Relaxed structures: amorphous In39Sn39Ge22 oxide

A learned potential made each cell by melting and quenching, and DFT then relaxed it at 0 K.

A cell of the glass, with its volume free (Ge8In14O65Sn14), relaxed in r2SCAN+rVV10:
101
Lattice="10.9784 0 0 0 10.9784 0 0 0 10.9784" pbc="T T T"
O 7.118 9.554 0.28
In 4.041 0.747 0.409
In 6.149 6.661 0.513
O 4.987 2.653 0.659
O 10.162 7.034 0.855
Sn 8.697 8.58 1.015
Ge 3.881 3.943 1.096
Sn 2.928 8.333 1.108
O 10.931 1.95 1.166
O 2.25 3.181 1.265
Ge 9.254 1.458 1.414
O 6.783 4.852 1.399
O 1.836 6.633 1.495
O 4.61 7.306 1.653
O 8.085 2.722 1.824
O 1.067 9.088 1.799
O 2.642 0.719 2.136
Ge 0.276 7.47 2.229
O 8.907 0.005 2.276
O 7.239 7.757 2.25
O 4.097 4.825 2.539
Ge 1.505 2.183 2.761
Ge 7.666 4.152 2.804
O 9.703 8.37 2.86
O 3.33 8.93 3.032
O 8.802 5.49 3.097
O 0.673 3.771 3.167
In 2.199 5.224 3.187
Sn 1.893 10.303 3.423
O 0.541 0.904 3.612
O 0.533 6.502 3.686
Sn 4.816 7.574 3.652
O 6.352 3.631 3.818
O 2.857 2.674 3.905
Sn 8.182 7.297 4.008
In 9.742 10.425 4.037
O 9.042 3.192 4.254
In 10.392 4.847 4.471
O 6.327 6.379 4.471
O 3.375 6.431 4.571
O 0.471 9.409 4.58
O 5.563 9.05 4.671
O 8.444 9.049 5.037
O 2.712 10.556 5.276
Ge 3.413 2.394 5.517
Sn 5.967 4.529 5.501
O 9.205 6.305 5.533
O 8.937 0.619 5.718
Ge 8.557 2.366 5.7
O 4.718 1.264 5.756
O 1.157 4.843 5.903
O 4.076 4.004 5.98
Sn 4.562 10.143 5.956
O 6.972 2.836 6.284
Sn 2.507 6.415 6.359
In 1.294 9.424 6.469
O 2.017 1.944 6.568
O 0.807 7.381 6.666
O 3.384 8.333 6.776
O 6.395 10.578 6.777
O 9.645 3.053 6.934
Sn 8.231 9.894 6.885
O 5.851 5.525 7.217
In 0.697 3.367 7.299
Sn 9.835 7.131 7.255
O 10.142 9.202 7.449
O 7.882 7.98 7.53
In 5.838 1.357 7.839
O 4.151 10.641 7.924
O 3.105 6.026 8.212
O 8.84 5.676 8.329
In 2.597 1.001 8.365
O 4.184 2.474 8.399
O 1.63 10.046 8.431
O 8.224 0.071 8.601
In 4.489 4.454 8.628
Sn 6.94 6.566 8.588
In 9.014 2.289 8.879
O 7.024 2.7 8.901
In 3.833 8.796 8.923
O 0.069 1.989 8.977
O 1.765 3.977 8.977
O 10.96 6.868 9.155
O 5.492 7.67 9.492
In 0.249 9.042 9.556
O 6.13 5.134 9.845
Sn 1.849 5.857 9.893
O 5.778 0.554 10.01
O 2.241 7.839 10.136
Ge 7.39 10.87 10.192
O 2.33 1.344 10.342
Sn 9.62 5.705 10.331
O 9.006 3.833 10.438
O 8.024 7.018 10.493
Sn 0.977 2.831 10.591
O 3.583 5.001 10.663
O 8.438 1.229 10.824
O 9.803 9.685 10.765
In 6.931 3.36 10.872
O 0.425 4.821 10.932
O 3.77 9.726 10.954

A cell of the glass, with its volume free (Ge8In14O65Sn14), relaxed in r2SCAN+rVV10:
101
Lattice="11.0565 0 0 0 11.0565 0 0 0 11.0565" pbc="T T T"
O 4.158 3.278 0.144
O 2.892 5.906 0.13
Sn 2.332 3.985 0.341
Sn 9.273 3.188 0.38
O 9.038 5.125 0.386
In 9.991 9.555 0.369
O 6.994 3.443 0.718
O 1.191 8.873 0.651
O 0.467 3.193 0.79
O 7.966 9.934 0.774
Ge 4.362 11.004 0.813
O 6.101 7.662 0.993
O 5.991 0.746 1.2
In 4.007 7.256 1.284
In 6.852 5.56 1.397
In 5.328 2.64 1.891
O 3.661 1.207 1.988
O 4.572 9.601 1.964
O 4.826 5.481 2.229
Sn 6.69 9.221 2.177
O 2.107 4.215 2.338
O 10.556 10.272 2.262
O 9.591 2.85 2.358
Ge 0.423 3.419 2.594
Sn 1.192 9.092 2.598
O 2.81 7.75 2.913
O 8.333 8.311 2.86
O 7.829 5.713 3.181
O 6.816 3.249 3.392
O 10.705 4.794 3.421
O 10.903 8.075 3.618
O 1 2.172 3.704
In 3.475 5.015 3.72
O 7.458 10.751 3.711
Sn 8.744 4.072 3.806
O 5.828 8.281 3.816
O 2.305 10.191 3.826
In 2.953 1.204 3.942
O 4.284 2.968 3.893
Sn 9.443 9.651 3.879
Sn 3.997 9.036 4.073
O 4.713 10.877 4.584
In 7.538 7.155 4.65
Ge 5.81 3.498 4.844
In 10.984 6.398 4.793
O 1.986 5.86 4.851
Ge 6.378 0.138 5.032
O 10.678 10.755 4.99
O 9.281 2.792 5.232
O 4.83 4.956 5.407
In 0.003 1.748 5.532
O 9.247 5.556 5.495
O 8.744 8.688 5.5
O 6.144 1.86 5.582
O 7.142 4.266 5.818
O 3.717 8.11 5.824
O 2.142 1.231 5.924
Ge 2.426 7.005 6.143
O 0.879 7.861 6.175
O 6.699 7.191 6.516
In 0.433 9.867 6.702
O 6.864 10.772 6.663
Sn 8.969 4.016 6.925
O 0.018 3.659 6.971
Sn 5.943 5.479 7.173
O 10.857 0.755 7.381
In 7.943 9.044 7.404
O 2.422 5.879 7.454
O 4.472 0.814 7.597
Ge 2.772 0.957 7.564
Sn 6.29 1.679 7.641
O 8.318 2.196 7.769
O 5.388 3.612 7.907
O 10.064 8.924 7.893
O 2.136 10.37 8.008
O 7.715 4.905 8.244
O 10.179 5.993 8.412
Ge 0.772 3.418 8.546
O 4.762 6.5 8.536
O 2.068 2.215 8.592
Ge 10.666 7.588 8.854
Sn 9.712 0.956 8.953
O 8.184 10.692 8.968
O 1.342 7.936 9.061
O 7.497 7.971 9.079
Sn 2.847 6.494 9.271
O 10.385 2.883 9.468
O 6.246 1.729 9.618
O 1.593 4.603 9.571
In 8.429 6.187 9.745
In 5.668 8.016 9.894
In 5.823 3.786 9.97
Sn 1.902 9.746 10.001
O 11.051 10.68 9.997
O 3.562 8.211 10.283
O 6.364 5.757 10.435
O 9.904 7.725 10.454
O 5.469 10.099 10.489
Sn 7.11 0.224 10.606
O 2.975 0.11 10.797
O 8.878 1.335 10.851

A cell of the glass, with its volume free (Ge8In14O65Sn14), relaxed in r2SCAN+rVV10:
101
Lattice="10.9866 0 0 0 10.9866 0 0 0 10.9866" pbc="T T T"
In 1.797 6.501 0.179
O 3.693 7.505 0.217
O 9.481 1.547 0.433
O 6.885 2.488 0.448
In 5.363 6.419 0.701
O 6.623 8.146 0.769
O 5.414 10.702 0.909
O 3.906 2.004 0.957
Ge 1.36 9.725 1.148
O 0.95 8.055 1.347
O 8.756 9.579 1.343
Sn 2.713 3.481 1.408
O 9.19 3.853 1.472
O 0.841 2.864 1.634
O 0.338 10.954 1.728
Sn 8.2 2.159 1.966
O 2.289 5.351 1.996
O 10.631 6.069 1.963
O 2.975 9.923 2.002
Sn 6.829 9.646 2.054
In 5.201 1.629 2.458
O 7.055 0.619 2.648
Ge 9.427 5.159 2.709
O 5.103 5.553 2.703
O 7.785 5.806 2.652
In 9.802 10.369 3
O 6.689 3.179 3.095
O 9.49 1.483 3.439
In 0.665 7.072 3.405
O 2.889 7.483 3.411
O 5.276 9.128 3.432
O 3.363 3.332 3.514
Ge 6.567 4.895 3.514
Ge 3.494 9.116 3.507
Sn 3.278 5.495 3.721
In 0.345 2.51 3.799
O 7.93 9.444 3.857
O 0.25 9.016 3.974
O 9.879 4.069 4.057
O 4.708 0.774 4.255
O 1.702 1.056 4.545
O 1.43 5.479 4.615
O 9.747 6.603 4.674
In 6.26 10.331 4.925
O 2.966 9.672 5.082
O 6.761 5.248 5.194
O 10.047 10.652 5.245
Sn 3.489 1.987 5.257
In 9.506 8.47 5.461
Sn 1.085 10.212 5.54
O 3.856 5.732 5.574
O 7.224 0.932 5.858
Sn 9.229 1.302 6.004
In 9.401 4.947 5.975
O 5.177 3.028 6.051
O 10.912 2.34 6.151
O 8.348 3.094 6.265
O 2.329 3.199 6.38
O 7.803 8.797 6.545
In 1.986 5.28 6.637
Sn 5.33 5.116 6.724
O 0.331 8.621 6.704
O 5.439 9.956 6.8
Ge 6.713 2.528 6.89
O 3.346 0.906 7.025
O 5.764 6.951 7.243
O 0.064 5.049 7.395
O 0.966 10.98 7.508
O 8.775 6.357 7.572
Ge 7.356 7.414 7.623
Ge 3.95 10.35 7.635
Sn 1.291 1.984 7.695
O 9.102 0.325 7.765
O 6.712 4.149 7.779
O 3.654 5.063 8.047
O 2.895 9.016 7.964
In 7.165 10.413 7.991
O 6.713 1.49 8.336
Sn 0.981 9.112 8.631
O 7.2 8.463 9.015
Sn 10.26 5.845 9.118
O 2.318 2.732 9.231
O 0.931 7.182 9.241
O 10.941 1.917 9.328
Ge 3.631 3.864 9.341
O 4.688 10.624 9.259
O 5.114 3.033 9.54
O 9.201 4.088 9.611
Sn 9.572 0.487 9.707
O 10.254 9.585 9.733
In 7.12 3.978 9.878
O 6.347 5.78 10.128
O 7.738 10.682 10.095
In 5.715 1.175 10.293
O 0.594 4.876 10.423
O 1.962 9.893 10.45
O 9.253 6.866 10.462
Sn 8.414 8.595 10.616
O 3.367 4.726 10.866
In 4.04 9.477 10.895
Sn 10.547 3.251 10.957

A cell of the glass, with its volume free (Ge8In14O65Sn14), relaxed in r2SCAN+rVV10:
101
Lattice="10.8483 0 0 0 10.8483 0 0 0 10.8483" pbc="T T T"
O 3.772 0.922 0.512
O 5.399 3.206 0.494
O 8.102 2.627 0.586
O 3.27 8.303 0.689
O 10.439 8.745 0.665
In 7.368 9.407 0.706
Ge 1.882 5.297 0.824
O 3.654 5.502 0.81
In 7.901 4.748 0.857
In 10.336 0.146 1.046
O 9.69 5.799 0.959
In 4.994 7.361 1.428
O 2.419 2.769 1.621
Ge 9.792 7.388 1.587
In 3.311 10.103 1.653
O 6.215 5.746 1.987
Sn 4.388 2.25 2.053
O 5.603 9.397 2.125
O 1.285 10.776 2.102
O 8.313 10.751 2.066
O 10.163 1.963 2.197
O 8.258 8.02 2.221
O 6.177 1.299 2.487
Sn 8.189 1.973 2.512
O 1.351 5.132 2.465
O 7.592 3.831 2.932
In 0.892 2.932 3.055
O 10.734 7.351 3.101
O 4.287 3.77 3.294
O 2.409 8.954 3.315
O 3.585 0.728 3.408
Ge 5.238 5.206 3.403
O 4.36 6.812 3.382
Sn 6.494 10.46 3.666
Ge 1.376 10.382 3.867
O 9.86 4.636 4.075
Sn 0.622 5.784 4.28
In 9.192 8.187 4.303
O 0.851 1.211 4.451
O 8.406 1.31 4.491
O 10.608 9.772 4.472
Sn 7.988 4.761 4.676
Sn 3.492 8.069 4.729
O 1.38 3.935 4.814
O 4.873 9.575 4.838
O 7.553 9.348 4.945
O 6 5.093 4.954
Ge 4.021 0.389 5.129
O 5.769 0.976 5.138
O 7.986 6.721 5.088
O 2.295 6.522 5.202
Sn 9.998 0.531 5.505
O 2.476 10.073 5.565
O 10.566 7.038 5.666
O 3.343 1.612 6.196
In 6.552 7.761 6.168
O 7.937 3.571 6.274
O 4.523 7.267 6.284
In 7.195 1.566 6.558
In 1.363 2.943 6.585
O 3.264 4.01 6.936
O 8.776 0.347 7.035
O 0.453 1.014 7.03
Sn 3.113 5.983 7.074
Ge 0.383 7.379 7.236
O 10.648 9.137 7.439
O 1.117 5.598 7.539
O 2.13 7.871 7.579
In 1.837 10.328 7.719
O 7.09 6.433 7.782
Sn 4.072 2.414 7.923
O 5.485 0.844 7.967
O 10.84 3.318 8.144
O 6.496 8.874 8.057
In 7.613 4.393 8.157
O 7.878 2.248 8.575
O 5.623 3.611 8.557
O 2.599 1.242 8.687
In 9.849 1.48 8.731
O 10.238 6.972 8.688
O 3.802 9.514 8.748
Ge 5.451 10.082 8.84
O 3.885 6.309 8.967
Sn 0.014 5.037 9.272
Ge 6.848 7.317 9.304
Sn 10.095 8.893 9.468
O 3.279 3.438 9.584
O 1.277 9.411 9.607
O 8.957 4.678 9.65
Sn 2.708 7.957 9.67
O 9.206 10.625 10.002
Sn 4.717 4.725 10.114
O 8.274 8.05 10.09
In 6.63 1.911 10.189
O 6.538 5.634 10.181
O 6.252 10.727 10.291
O 0.387 1.283 10.368
O 1.361 6.518 10.448
O 5.738 8.129 10.448
Sn 2.154 2.075 10.557
O 1.017 4.029 10.742

A cell of the glass, with its volume free (Ge8In14O65Sn14), relaxed in r2SCAN+rVV10:
101
Lattice="10.8608 0 0 0 10.8608 0 0 0 10.8608" pbc="T T T"
O 6.665 2.224 0.104
In 5.945 7.092 0.082
O 6.967 10.266 0.177
O 9.814 5.442 0.343
O 0.512 2.955 0.406
Ge 9.801 3.658 0.408
O 1.53 0.792 0.547
O 0.535 7.912 0.491
O 2.679 9.377 0.664
O 1.739 5.379 0.835
O 9.648 10.207 0.784
O 4.172 7.274 1.07
Sn 0.67 9.867 1.054
O 4.702 0.238 1.245
Ge 6.417 0.78 1.317
O 3.062 3.051 1.311
Sn 5.912 3.891 1.255
Sn 8.126 9.151 1.498
O 8.837 3.136 1.726
O 7.074 5.362 1.927
In 0.096 6.529 1.956
O 6.28 8.23 2.091
In 4.325 9.17 2.114
Sn 1.596 1.781 2.302
O 9.184 7.672 2.325
O 6.039 2.283 2.465
O 4.659 4.917 2.5
Sn 2.688 4.728 2.554
O 7.294 10.749 2.634
O 0.66 0.074 2.868
O 0.9 3.509 2.993
O 1.94 6.516 3.123
In 8.498 4.577 3.201
In 5.901 6.564 3.458
O 3.062 1.336 3.645
O 10.257 5.566 3.73
O 3.066 9.247 3.798
O 0.426 8.426 4.209
O 5.081 10.771 4.237
In 5.252 2.1 4.401
In 9.31 7.556 4.371
O 2.783 4.019 4.524
O 7.671 6.123 4.489
O 8.809 9.608 4.465
O 4.088 6.486 4.763
Sn 2.203 7.642 4.828
O 6.047 8.25 4.815
Sn 6.93 10.082 4.813
In 10.79 10.434 4.825
Ge 3.319 10.832 4.784
In 0.633 4.312 4.944
O 8.222 3.692 5.047
O 10.175 1.595 5.062
O 5.493 3.992 5.144
O 7.144 1.203 5.315
Ge 4.025 4.86 5.476
Ge 8.624 2.101 5.615
O 1.565 5.991 5.94
O 1.929 10.615 5.894
O 4.086 1.366 6.078
O 9.225 7.178 6.384
O 3.613 8.573 6.388
In 7.981 5.377 6.463
O 10.324 4.274 6.656
O 0.998 8.273 6.745
Sn 5.511 8.015 6.809
O 5.908 6.056 6.91
O 6.744 9.603 6.86
O 10.028 10.048 6.925
O 3.485 4.719 7.152
O 8.642 2.458 7.382
Ge 10.212 8.186 7.42
Sn 2.287 9.434 7.713
Sn 1.804 5.9 7.944
Sn 4.539 1.55 7.962
O 0.307 1.679 8.075
O 5.919 3.093 8.136
Ge 10.33 3.23 8.077
Ge 10.363 0.147 8.406
In 5.114 4.98 8.527
O 8.088 5.384 8.541
O 0.001 6.755 8.564
O 3.627 10.635 8.563
O 6.133 0.627 8.734
O 2.628 7.655 8.734
O 0.907 4.174 8.798
O 9.065 8.475 8.765
O 5.759 8.047 8.93
In 7.238 9.639 8.987
O 8.774 0.402 9.129
Sn 7.493 2.065 9.06
O 0.823 10.046 9.098
O 3.421 2.284 9.522
O 3.139 5.311 9.545
O 9.216 3.173 9.627
Sn 9.14 6.615 9.668
Sn 2.173 3.72 10.395
In 3.326 0.334 10.547
O 5.753 5.026 10.478
In 2.484 7.265 10.781
O 7.893 7.67 10.826

A cell of the glass, with its volume free (Ge8In14O65Sn14), relaxed in r2SCAN+rVV10:
101
Lattice="10.787 0 0 0 10.787 0 0 0 10.787" pbc="T T T"
In 5.709 8.736 0.013
In 4.015 5.769 0.238
O 8.777 1.046 0.275
O 6.638 2.767 0.401
O 1.967 6.44 0.384
O 7.876 8.101 0.431
O 2.183 9.245 0.481
O 2.89 3.928 0.687
In 9.328 9.925 0.819
In 2.525 0.479 0.858
O 6.313 10.499 0.908
O 7.706 5.257 1.095
O 4.288 1.518 1.171
O 4.815 7.474 1.424
O 0.376 0.02 1.537
Sn 9.041 6.765 1.537
O 10.165 2.796 1.598
O 10.353 8.239 1.798
O 5.121 4.503 1.885
In 8.143 2.237 1.989
In 1.617 5.545 2.211
O 10.361 5.428 2.376
Sn 1.223 9.126 2.439
Sn 3.765 3.004 2.457
O 2.164 1.723 2.619
Ge 6.721 10.38 2.622
O 8.331 9.773 2.734
O 3.176 9.975 2.708
Sn 6.628 5.207 2.924
Sn 0.247 1.521 3.008
O 2.168 7.426 3.02
O 6.621 1.288 3.096
O 7.771 6.816 3.125
Sn 4.094 8.177 3.186
O 8.283 3.953 3.395
O 2.926 4.587 3.434
O 5.787 9.327 3.696
O 9.235 1.253 3.775
Ge 9.952 4.386 3.832
O 5.206 6.661 4.037
O 0.761 10.397 4.073
O 4.242 1.96 4.153
O 0.36 3.185 4.174
In 2.99 0.249 4.627
O 6.045 4.157 4.598
In 6.969 7.776 4.868
O 10.652 5.538 4.988
O 3.25 8.842 4.969
In 9.402 10.352 4.973
In 6.118 1.648 5.096
In 4.135 5.171 5.098
O 8.957 8.35 5.158
O 7.852 6.011 5.882
O 7.586 0.36 6.143
O 3.117 3.681 6.103
Ge 6.941 4.414 6.209
O 2.656 6.283 6.196
Sn 9.75 6.769 6.206
O 4.712 0.427 6.257
Ge 2.422 8.037 6.286
O 2.055 0.984 6.36
O 8.438 3.491 6.357
O 0.661 8.196 6.414
O 5.898 8.164 6.619
O 5.499 5.399 6.842
O 6.011 2.845 6.862
O 10.356 10.492 6.902
Sn 1.659 4.586 7.022
In 3.863 2.102 7.236
In 6.084 10.088 7.408
O 3.339 8.844 7.524
Ge 0.797 0.979 7.62
In 8.1 1.942 7.72
O 0.054 5.557 7.658
O 9.334 7.871 7.811
O 1.59 2.722 8.053
Ge 10.731 9.106 8.108
Sn 5.75 6.834 8.194
O 10.1 1.604 8.458
O 1.269 10.356 8.694
O 6.584 0.846 8.788
O 2.498 4.955 8.893
O 1.118 7.861 8.941
O 7.571 6.218 8.955
O 6.813 8.632 8.975
O 3.912 2.385 9.313
O 8.591 3.407 9.348
Sn 2.789 8.982 9.408
Ge 8.486 7.784 9.458
O 5.384 5.122 9.611
Sn 0.716 5.998 9.638
O 4.325 7.486 9.562
O 9.591 9.318 9.597
Ge 2.261 3.27 9.84
O 4.352 10.29 9.878
O 0.509 4.071 10.181
Sn 7.164 4.469 10.152
Sn 5.459 1.309 10.374
O 1.413 1.759 10.435
Sn 10.161 2.388 10.361
O 9.716 6.585 10.355
